Relaxed structures: Fm-3m LaS(100) on Pm-3m YbIn(100)

4 cells of LaS(100) on 5 of YbIn(100), with [01-1] along [012]; the film is strained by +0.8% and +0.8% in the plane and −0.1% along its normal. The learned potential PET-MAD placed the film on the substrate, for up to three pairs of terminations. DFT then relaxed up to 6 Å on each side of the interface, with the rest of the substrate held and the rest of the film rigid, and the same atoms of each slab alone.

The interface (20 In, 16 La, 16 S and 20 Yb atoms), relaxed in r2SCAN+rVV10:
72
Lattice="3.7409 7.4818 0 -7.4818 3.7409 0 0 0 38.4" pbc="T T F"
Yb -7.48 3.739 6.6
Yb -3.739 3.739 6.6
Yb 0.002 3.739 6.6
Yb -3.739 7.48 6.6
Yb 0.002 7.48 6.6
In -1.869 1.871 8.464
In -5.61 5.612 8.464
In -1.869 5.612 8.464
In 1.872 5.612 8.464
In -1.869 9.353 8.464
Yb -3.741 3.738 10.476
Yb 0 3.738 10.476
Yb -3.741 7.479 10.476
Yb 0 7.479 10.476
Yb -3.741 11.22 10.476
In -1.871 1.871 12.426
In -5.611 5.611 12.426
In -1.87 5.611 12.426
In 1.871 5.611 12.426
In -1.871 9.352 12.426
Yb 0 0 14.297
Yb -3.741 3.741 14.297
Yb 0 3.741 14.297
Yb -3.741 7.482 14.297
Yb 0 7.482 14.297
In -1.871 1.871 16.06
In 1.846 5.532 16.247
In -5.531 5.59 16.25
In -1.851 5.688 16.247
In -1.947 9.375 16.244
Yb 0 3.56 17.979
Yb -3.557 3.741 17.981
Yb 3.565 7.477 17.97
Yb -0.006 7.662 17.971
Yb -3.741 7.485 18.42
In -5.629 5.255 19.716
In -1.515 5.598 19.724
In 1.513 5.635 19.713
In -1.852 9.709 19.724
In -1.867 1.855 19.988
La 0.921 2.904 22.446
La -2.945 4.653 22.432
La -0.951 8.269 22.44
La 2.914 6.521 22.451
S -1.885 1.846 22.781
S -5.627 3.717 22.843
S -0.016 5.586 22.843
S -3.755 7.458 22.803
S 0.918 2.781 25.504
S -2.821 4.649 25.501
S 2.791 6.524 25.505
S -0.948 8.392 25.503
La -1.886 1.846 25.692
La -5.626 3.715 25.685
La -0.016 5.586 25.685
La -3.755 7.456 25.679
S -1.886 1.844 28.534
La 0.921 2.781 28.545
S -5.627 3.715 28.534
La -2.82 4.651 28.545
S -0.016 5.585 28.534
La 2.791 6.522 28.545
S -3.757 7.456 28.534
La -0.95 8.392 28.545
La -1.887 1.845 31.331
La -5.628 3.715 31.331
La -0.016 5.586 31.331
La -3.757 7.456 31.331
S 0.92 2.779 31.576
S -2.82 4.649 31.576
S 2.791 6.52 31.576
S -0.95 8.39 31.576

The strained slab of Fm-3m LaS(100) alone (16 La and 16 S atoms), relaxed in r2SCAN+rVV10:
32
Lattice="3.7409 7.4818 0 -7.4818 3.7409 0 0 0 22.4" pbc="T T F"
S -1.884 1.845 6.715
S -5.625 3.716 6.715
S -0.013 5.586 6.715
S -3.754 7.457 6.715
La 0.922 2.781 6.975
La -2.819 4.651 6.975
La 2.792 6.522 6.975
La -0.949 8.392 6.975
La -1.883 1.845 9.75
La -5.624 3.715 9.75
La -0.013 5.585 9.749
La -3.754 7.456 9.75
S 0.922 2.78 9.76
S -2.818 4.65 9.76
S 2.793 6.521 9.761
S -0.948 8.391 9.76
S -1.884 1.842 12.651
La 0.923 2.778 12.662
S -5.625 3.713 12.651
La -2.818 4.649 12.662
S -0.014 5.583 12.651
La 2.793 6.519 12.662
S -3.755 7.454 12.651
La -0.948 8.39 12.662
La -1.885 1.843 15.447
La -5.625 3.713 15.447
La -0.014 5.584 15.447
La -3.755 7.454 15.447
S 0.923 2.776 15.693
S -2.818 4.647 15.693
S 2.793 6.517 15.693
S -0.948 8.388 15.693

The interface (20 In, 16 La, 16 S and 20 Yb atoms), relaxed in r2SCAN+rVV10:
72
Lattice="3.7409 7.4818 0 -7.4818 3.7409 0 0 0 40.32" pbc="T T F"
In -1.868 1.869 7.454
In -5.609 5.61 7.454
In -1.868 5.61 7.454
In 1.873 5.61 7.454
In -1.868 9.351 7.454
Yb -7.477 3.741 9.335
Yb -3.736 3.741 9.335
Yb 0.005 3.741 9.335
Yb -3.736 7.482 9.335
Yb 0.005 7.482 9.335
In -1.868 1.87 11.229
In -5.609 5.611 11.229
In -1.868 5.611 11.229
In 1.873 5.611 11.229
In -1.868 9.352 11.229
Yb 0 0 13.225
Yb -3.741 3.741 13.225
Yb 0 3.741 13.225
Yb -3.741 7.482 13.225
Yb 0 7.482 13.225
In -1.871 1.871 15.095
In -5.611 5.611 15.095
In -1.87 5.611 15.095
In 1.871 5.611 15.095
In -1.871 9.352 15.095
Yb 0 0 16.932
Yb -0.114 3.702 16.953
Yb -3.78 3.861 16.959
Yb 0.042 7.366 16.957
Yb -3.621 7.523 16.962
In -2.182 1.937 18.893
In 1.805 5.293 18.901
In -5.551 5.929 18.893
In -1.547 9.293 18.896
In -1.859 5.61 19.086
Yb -3.739 11.22 20.086
Yb -4.084 4.103 20.845
Yb 0.354 7.138 20.848
Yb -3.38 7.83 20.843
Yb -0.349 3.391 20.85
S -0.893 2.85 23.544
S -4.633 4.665 23.54
S 0.921 6.592 23.541
S -2.82 8.404 23.538
La -3.727 1.887 23.667
La -7.467 3.758 23.658
La -1.856 5.627 23.669
La -5.598 7.502 23.667
S -3.725 1.889 26.509
La -0.915 2.828 26.504
S -7.466 3.76 26.502
La -4.657 4.69 26.503
S -1.855 5.63 26.524
La 0.947 6.57 26.503
S -5.596 7.501 26.509
La -2.795 8.432 26.502
La -3.725 1.89 29.426
S -0.921 2.824 29.416
La -7.466 3.76 29.426
S -4.662 4.695 29.416
La -1.854 5.631 29.426
S 0.95 6.565 29.416
La -5.595 7.501 29.426
S -2.791 8.436 29.416
La -0.921 2.825 32.212
La -4.662 4.695 32.212
La 0.95 6.566 32.212
La -2.791 8.436 32.212
S -3.725 1.888 32.458
S -7.466 3.759 32.458
S -1.855 5.629 32.458
S -5.596 7.5 32.458
